Relaxed structures: R-3c InBO3(10-11) on P2/c InTaO4(010)

2 cells of InBO3(10-11) on 2 of InTaO4(010), with [1-210] along [100]; the film is strained by +0.3% and −3.6% in the plane and +1.3% along its normal. The learned potential PET-MAD placed the film on the substrate, for up to three pairs of terminations. DFT then relaxed up to 6 Å on each side of the interface, with the rest of the substrate held and the rest of the film rigid, and the same atoms of each slab alone.

The interface (18 B, 34 In, 118 O and 16 Ta atoms), relaxed in r2SCAN+rVV10:
186
Lattice="4.8373 0 0 0.2394 10.3214 0 0 0 56" pbc="T T F"
O 3.59 0.309 7.181
O 1.304 2.278 7.181
O 3.709 5.47 7.181
O 1.424 7.439 7.181
In 4.924 3.875 7.718
In 5.044 9.036 7.718
Ta 2.445 1.293 8.299
Ta 2.565 6.453 8.299
O 3.54 2.853 8.818
O 1.474 4.894 8.818
O 3.66 8.014 8.818
O 1.594 10.054 8.818
O 3.467 0.305 9.967
O 1.427 2.276 9.966
O 3.587 5.466 9.967
O 1.546 7.436 9.966
Ta 2.508 3.87 10.413
Ta 2.628 9.031 10.413
In 0.03 1.29 11.219
In 0.149 6.451 11.219
O 3.743 3.086 11.593
O 1.271 4.654 11.593
O 3.863 8.247 11.593
O 1.391 9.814 11.593
O 3.685 0.511 12.947
O 1.212 2.07 12.947
O 3.805 5.671 12.947
O 1.331 7.23 12.947
In 0.09 3.87 13.288
In 0.21 9.031 13.288
Ta 2.449 1.29 14.148
Ta 2.568 6.451 14.148
O 3.526 2.906 14.56
O 1.491 4.835 14.56
O 3.645 8.067 14.56
O 1.611 9.996 14.56
O 3.466 0.326 15.74
O 1.431 2.255 15.74
O 3.585 5.486 15.74
O 1.551 7.415 15.74
Ta 2.508 3.87 16.153
Ta 2.628 9.031 16.153
In 0.03 1.29 17.012
In 0.15 6.451 17.012
O 3.745 3.091 17.353
O 1.272 4.65 17.353
O 3.865 8.252 17.353
O 1.391 9.811 17.353
O 3.685 0.511 18.729
O 1.212 2.07 18.729
O 3.805 5.671 18.729
O 1.331 7.23 18.729
In 0.09 3.87 19.07
In 0.21 9.031 19.07
Ta 2.449 1.29 19.93
Ta 2.568 6.451 19.93
O 3.526 2.906 20.342
O 1.491 4.835 20.342
O 3.645 8.067 20.342
O 1.611 9.996 20.342
O 3.466 0.326 21.522
O 1.431 2.255 21.522
O 3.585 5.486 21.522
O 1.551 7.415 21.522
Ta 2.508 3.87 21.934
Ta 2.628 9.031 21.934
In 0.03 1.29 22.794
In 0.15 6.451 22.794
O 3.745 3.091 23.135
O 1.272 4.65 23.135
O 3.865 8.252 23.135
O 1.391 9.811 23.135
O 3.687 0.512 24.476
O 1.213 2.076 24.502
O 3.801 5.666 24.512
O 1.329 7.218 24.536
In 0.214 9.036 24.838
In 4.919 3.868 24.858
Ta 2.459 1.297 25.681
Ta 2.55 6.4 25.721
O 3.561 2.869 26.137
O 1.51 4.804 26.117
O 3.667 8.036 26.111
O 1.659 9.97 26.067
O 3.529 0.265 27.2
O 1.472 2.232 27.336
O 3.615 5.477 27.322
O 1.58 7.394 27.366
Ta 2.709 8.986 27.646
Ta 2.525 3.873 27.813
In 4.767 1.374 28.428
In 4.971 6.374 28.633
O 1.439 9.936 28.717
O 1.361 4.732 28.943
O 3.936 8.252 28.939
O 3.731 3.065 28.958
O 3.712 0.486 30.186
In 0.519 9.204 30.412
O 1.482 7.236 30.544
O 4.255 6.076 30.839
O 1.515 0.558 31.232
B 2.892 0.669 31.277
B 0.668 6.35 31.296
O 2.113 3.211 32.147
O 4.564 8.527 32.241
In 2.98 7.072 32.252
In 0.455 2.038 32.394
O 3.522 0.85 32.498
O 1.203 5.946 32.482
B 2.799 3.552 33.246
O 4.188 3.64 33.215
O 1.898 8.739 33.22
B 0.534 8.751 33.346
O 1.063 1.171 34.239
O 3.635 6.409 34.193
In 0.472 5.079 34.332
In 3.011 10.26 34.331
O 2.187 3.85 34.47
O 4.742 9.037 34.522
O 1.564 6.666 35.343
B 0.385 1.485 35.389
O 3.851 1.497 35.37
B 2.936 6.674 35.358
O 4.596 4.325 36.246
O 2.297 9.486 36.246
In 2.838 3.061 36.385
In 0.539 8.221 36.385
O 1.077 1.798 36.523
O 3.615 6.959 36.523
B 0.446 4.614 37.402
O 1.822 4.625 37.404
B 2.985 9.775 37.402
O 4.36 9.785 37.404
O 3.508 2.287 38.298
O 1.209 7.448 38.298
In 0.37 1.011 38.434
In 2.908 6.172 38.434
O 4.61 4.897 38.568
O 2.311 10.058 38.568
O 1.458 2.558 39.462
B 2.833 2.57 39.464
B 0.534 7.73 39.464
O 3.996 7.718 39.462
O 4.501 0.227 40.343
O 2.202 5.387 40.343
In 0.444 4.123 40.482
In 2.982 9.284 40.482
O 3.52 2.86 40.62
O 1.221 8.021 40.62
B 0.351 0.515 41.499
O 1.727 0.526 41.501
B 2.89 5.676 41.499
O 4.265 5.687 41.501
O 1.114 3.35 42.395
O 3.652 8.51 42.395
In 2.813 2.074 42.531
In 0.514 7.234 42.531
O 4.515 0.799 42.665
O 2.216 5.96 42.665
B 2.976 8.802 43.548
B 0.434 3.637 43.556
O 3.898 3.619 43.587
O 1.605 8.759 43.594
O 2.116 1.188 44.302
O 4.626 6.437 44.463
In 0.344 0.023 44.591
In 2.868 5.215 44.626
O 1.134 3.913 44.712
O 3.664 9.121 44.698
B 2.732 1.515 45.471
O 4.095 1.535 45.629
O 1.806 6.728 45.684
B 0.416 6.762 45.67
O 1.911 1.738 46.532
In 2.964 8.288 46.539
In 0.359 3.217 46.609
O 3.458 4.371 46.552
O 1.23 9.506 46.631
O 4.587 7.097 46.785
B 2.868 3.818 47.685
O 4.001 9.77 47.818
B 0.554 9.928 47.767
O 1.602 3.986 48.059
In 2.672 1.145 48.389
O 3.727 2.891 48.352
O 0.903 0.239 48.822

The strained slab of R-3c InBO3(10-11) alone (18 B, 18 In and 54 O atoms), relaxed in r2SCAN+rVV10:
90
Lattice="4.8373 0 0 0.2394 10.3214 0 0 0 32" pbc="T T F"
O 3.628 10.053 6.651
O 1.504 7.353 7.128
In 0.561 9.159 7.089
O 4.2 6.244 7.415
B 2.822 0.366 7.715
O 1.426 0.515 7.677
B 0.622 6.433 7.798
O 2.103 3.161 8.69
O 3.513 0.777 8.847
In 2.961 7.066 8.83
In 0.434 2.011 8.918
O 4.57 8.512 8.912
O 1.2 5.919 8.955
O 4.178 3.603 9.749
B 2.788 3.523 9.785
O 1.915 8.765 9.812
B 0.55 8.763 9.969
O 1.083 1.182 10.767
In 0.478 5.08 10.834
O 3.643 6.394 10.757
In 3.032 10.267 10.87
O 2.181 3.84 11.005
O 4.774 9.103 11.138
B 0.404 1.492 11.925
O 3.867 1.512 11.881
O 1.568 6.659 11.883
B 2.941 6.662 11.914
O 4.603 4.321 12.795
O 2.304 9.482 12.795
In 2.845 3.057 12.934
In 0.546 8.217 12.934
O 1.085 1.794 13.072
O 3.623 6.955 13.072
B 0.454 4.61 13.951
O 1.829 4.621 13.954
B 2.992 9.771 13.951
O 4.368 9.781 13.954
O 3.515 2.284 14.847
O 1.216 7.444 14.847
In 0.377 1.007 14.983
In 2.916 6.168 14.983
O 4.617 4.893 15.117
O 2.318 10.054 15.117
O 1.465 2.554 16.011
B 2.841 2.566 16.013
B 0.542 7.726 16.013
O 4.004 7.714 16.011
O 4.508 0.223 16.892
O 2.209 5.383 16.892
In 0.451 4.119 17.031
In 2.99 9.28 17.031
O 3.528 2.856 17.169
O 1.229 8.017 17.169
B 0.359 0.512 18.048
B 2.897 5.672 18.048
O 1.734 0.522 18.05
O 4.273 5.683 18.05
O 1.121 3.346 18.944
O 3.659 8.506 18.944
In 2.821 2.07 19.08
In 0.522 7.23 19.08
O 4.522 0.795 19.214
O 2.223 5.956 19.214
B 0.441 3.633 20.105
O 3.905 3.616 20.136
O 1.612 8.755 20.143
B 2.983 8.798 20.097
O 2.123 1.184 20.851
O 4.633 6.433 21.012
In 0.351 0.02 21.14
In 2.875 5.211 21.175
O 3.672 9.117 21.247
O 1.142 3.909 21.261
B 2.739 1.511 22.02
O 4.102 1.531 22.178
O 1.813 6.724 22.233
B 0.423 6.758 22.219
O 1.918 1.734 23.081
O 3.465 4.367 23.101
In 2.972 8.284 23.088
In 0.366 3.214 23.158
O 1.238 9.502 23.18
O 4.594 7.093 23.334
B 2.875 3.814 24.234
B 0.561 9.924 24.316
O 4.009 9.766 24.367
O 1.609 3.982 24.608
In 2.68 1.141 24.938
O 3.734 2.887 24.901
O 0.91 0.235 25.371
